Relaxed surfaces of TaHfP2 (Pmmn)

Miller indices refer to the conventional cell with roughly a = 3.5 Å, b = 3.5 Å, c = 10.8 Å. A slab's termination, or an adsorbate's site, needn't be the most stable one. Unless it was free, the lattice is the bulk crystal's, which may come from another functional.

A (001) slab (2 Hf, 4 P and 2 Ta atoms), relaxed in r2SCAN:
8
Lattice="3.4267 0 0 0 3.485 0 0 0 24.3471" pbc="T T F"
P 0.857 0.871 7.609
Ta 2.57 2.614 8.436
P 0.857 2.614 10.365
Hf 2.57 0.871 11.224
Hf 0.857 2.614 13.123
P 2.57 0.871 13.982
Ta 0.857 0.871 15.911
P 2.57 2.614 16.738

A (111) slab (10 Hf, 20 P and 10 Ta atoms), relaxed in r2SCAN:
40
Lattice="4.8875 0 0 2.4025 11.3015 0 0 0 25.3315" pbc="T T F"
P 6.052 5.481 7.138
P 7.015 10.507 7.365
Hf 3.605 5.711 7.716
P 2.239 2.046 7.901
Ta 4.62 10.856 7.991
Hf 6.085 7.859 8.083
P 3.659 8.292 8.243
Ta 4.69 1.49 8.286
P 3.632 4.223 9.797
Hf 1.193 5.032 9.867
Ta 2.368 9.869 9.985
P 4.773 10.738 10.321
Hf 3.643 6.919 10.496
P 4.798 1.089 10.565
Ta 2.386 1.998 10.627
P 6.092 7.675 10.672
P 1.227 3.656 12.186
Ta 4.866 9.258 12.325
Hf 3.678 4.464 12.408
P 2.428 10.218 12.539
P 2.46 0.555 12.792
Hf 6.097 6.309 12.923
Ta 4.909 1.515 13.007
P 3.66 7.117 13.145
P 3.683 3.098 14.659
Ta 2.501 8.776 14.704
Hf 1.244 3.854 14.835
P 4.977 9.685 14.767
P 0.114 0.035 15.011
Ta 2.519 0.904 15.346
Hf 3.694 5.741 15.464
P 6.143 6.55 15.534
Ta 5.085 9.283 17.046
P 1.228 2.481 17.089
Hf 3.69 2.914 17.248
Ta 2.67 11.219 17.34
P 2.648 8.728 17.43
Hf 1.283 5.062 17.615
P 2.76 0.266 17.967
P 3.723 5.292 18.194

A (110) slab (10 Hf, 20 P and 10 Ta atoms), relaxed in r2SCAN with the first 16 atoms held:
40
Lattice="4.8875 0 0 0 11.0342 0 0 0 25.9953" pbc="T T F"
P 1.222 3.692 11.165
Hf 3.666 4.568 11.165
Hf 1.222 6.466 11.165
P 3.666 7.342 11.165
P 2.464 0.844 12.387
Ta 0.021 1.762 12.387
Ta 2.464 9.273 12.387
P 0.021 10.191 12.387
P 3.707 3.692 13.609
Hf 1.263 4.568 13.609
Hf 3.707 6.466 13.609
P 1.263 7.342 13.609
P 0.062 0.844 14.83
Ta 2.506 1.762 14.83
Ta 0.062 9.273 14.83
P 2.506 10.191 14.83
P 2.173 1.423 7.274
P 4.616 9.611 7.274
Ta 4.64 1.004 7.771
Ta 2.196 10.03 7.771
P 3.608 3.914 8.535
P 1.164 7.12 8.535
Hf 1.148 4.451 8.727
Hf 3.592 6.583 8.727
Ta 2.377 1.78 9.937
Ta 4.82 9.254 9.937
P 4.789 0.848 10.082
P 2.345 10.186 10.082
P 1.355 3.694 16.05
P 3.799 7.34 16.05
Hf 3.812 4.549 16.093
Hf 1.368 6.485 16.093
Ta 4.874 1.764 17.135
Ta 2.43 9.27 17.135
P 2.439 0.891 17.37
P 4.883 10.143 17.37
Hf 1.644 4.492 18.437
Hf 4.088 6.542 18.437
P 4.095 3.892 18.738
P 1.652 7.142 18.738
